Relaxed crystal structures

Mn7B3 (P63mc), relaxed in r2SCAN:
{"group": "P6_3mc", "cell": {"a": 7.388, "c": 4.427}, "sites": [["Mn", "2b", "1/3", "2/3", 0], ["Mn", "6c", 0.1294, 0.8706, 0.2268], ["Mn", "6c", 0.4593, 0.5407, 0.4995], ["B", "6c", 0.1834, 0.8166, 0.7653]]}

Fe7B3 (P63mc), relaxed in r2SCAN:
{"group": "P6_3mc", "cell": {"a": 7.194, "c": 4.269}, "sites": [["Fe", "2b", "1/3", "2/3", 0], ["Fe", "6c", 0.1269, 0.8731, 0.232], ["Fe", "6c", 0.4574, 0.5426, 0.4878], ["B", "6c", 0.1873, 0.8127, 0.7801]]}

Fe7B3 (P63mc), relaxed in PBEsol:
{"group": "P6_3mc", "cell": {"a": 6.983, "c": 4.271}, "sites": [["Fe", "2b", "1/3", "2/3", 0], ["Fe", "6c", 0.1252, 0.8748, 0.1994], ["Fe", "6c", 0.4562, 0.5438, 0.4749], ["B", "6c", 0.1885, 0.8115, 0.7586]]}

Fe3Co4B3 (P63mc), relaxed in r2SCAN:
{"group": "P6_3mc", "cell": {"a": 6.888, "c": 4.517}, "sites": [["Co", "2b", "1/3", "2/3", 0], ["Co", "6c", 0.1213, 0.8787, 0.1933], ["Fe", "6c", 0.4577, 0.5423, 0.4859], ["B", "6c", 0.1882, 0.8118, 0.7889]]}

ReFe6B3 (P63mc), relaxed in r2SCAN:
{"group": "P6_3mc", "cell": {"a": 7.33, "c": 4.313}, "sites": [["Re", "2b", "1/3", "2/3", 0], ["Fe", "6c", 0.1266, 0.8734, 0.2345], ["Fe", "6c", 0.4573, 0.5427, 0.4911], ["B", "6c", 0.1844, 0.8156, 0.7716]]}

Co3Ni4B3 (P63mc), relaxed in r2SCAN:
{"group": "P6_3mc", "cell": {"a": 6.97, "c": 4.275}, "sites": [["Ni", "2b", "1/3", "2/3", 0], ["Ni", "6c", 0.1241, 0.8759, 0.2057], ["Co", "6c", 0.4559, 0.5441, 0.5027], ["B", "6c", 0.1876, 0.8124, 0.7768]]}

FeNi6B3 (P63mc), relaxed in PBEsol:
{"group": "P6_3mc", "cell": {"a": 6.907, "c": 4.316}, "sites": [["Fe", "2b", "1/3", "2/3", 0], ["Ni", "6c", 0.124, 0.876, 0.1919], ["Ni", "6c", 0.457, 0.543, 0.4944], ["B", "6c", 0.189, 0.811, 0.7673]]}

Co3Pd4B3 (P63mc), relaxed in r2SCAN:
{"group": "P6_3mc", "cell": {"a": 7.544, "c": 4.458}, "sites": [["Pd", "2b", "1/3", "2/3", 0], ["Pd", "6c", 0.1322, 0.8678, 0.2122], ["Co", "6c", 0.4569, 0.5431, 0.5297], ["B", "6c", 0.1895, 0.8105, 0.7523]]}

Co4Ni3B3 (P63mc), relaxed in r2SCAN:
{"group": "P6_3mc", "cell": {"a": 6.95, "c": 4.29}, "sites": [["Co", "2b", "1/3", "2/3", 0], ["Co", "6c", 0.1225, 0.8775, 0.2017], ["Ni", "6c", 0.4573, 0.5427, 0.4977], ["B", "6c", 0.1892, 0.8108, 0.7684]]}

MnCo3Ni3B3 (P63mc), relaxed in r2SCAN:
{"group": "P6_3mc", "cell": {"a": 7.142, "c": 4.225}, "sites": [["Mn", "2b", "1/3", "2/3", 0], ["Ni", "6c", 0.1295, 0.8705, 0.1845], ["Co", "6c", 0.4554, 0.5446, 0.4918], ["B", "6c", 0.1807, 0.8193, 0.7309]]}

FeCo3Ni3B3 (P63mc), relaxed in r2SCAN:
{"group": "P6_3mc", "cell": {"a": 6.918, "c": 4.378}, "sites": [["Fe", "2b", "1/3", "2/3", 0], ["Ni", "6c", 0.1242, 0.8758, 0.1847], ["Co", "6c", 0.46, 0.54, 0.4877], ["B", "6c", 0.1882, 0.8118, 0.7641]]}

FeCo3Ni3B3 (P63mc), relaxed in PBEsol:
{"group": "P6_3mc", "cell": {"a": 6.868, "c": 4.338}, "sites": [["Fe", "2b", "1/3", "2/3", 0], ["Ni", "6c", 0.1254, 0.8746, 0.1827], ["Co", "6c", 0.459, 0.541, 0.4882], ["B", "6c", 0.1891, 0.8109, 0.7594]]}

Co3Ni4B3 (P63mc), relaxed in PBEsol:
{"group": "P6_3mc", "cell": {"a": 6.927, "c": 4.257}, "sites": [["Ni", "2b", "1/3", "2/3", 0], ["Ni", "6c", 0.1241, 0.8759, 0.1982], ["Co", "6c", 0.4554, 0.5446, 0.497], ["B", "6c", 0.1883, 0.8117, 0.7683]]}
